Relaxed surfaces of Zr8N6O3 (R-3m)

Miller indices refer to the conventional cell with roughly a = 3.2 Å, c = 67.9 Å. A slab's termination, or an adsorbate's site, needn't be the most stable one. Unless it was free, the lattice is the bulk crystal's, which may come from another functional.

A (0001) slab (6 N, 3 O and 8 Zr atoms), relaxed in r2SCAN:
17
Lattice="3.2291 0 0 -1.6145 2.7965 0 0 0 35.8131" pbc="T T F"
O 0 0 7.49
Zr 1.615 0.932 8.455
N 0 1.864 9.742
Zr 0 0 11.142
N 1.615 0.932 12.502
Zr 0 1.864 13.788
N 0 0 15.105
Zr 1.615 0.932 16.436
O 0 0 17.907
Zr 0 1.864 19.377
N 0 0 20.708
Zr 1.615 0.932 22.025
N 0 1.864 23.311
Zr 0 0 24.671
N 1.615 0.932 26.071
Zr 0 1.864 27.359
O 0 0 28.323
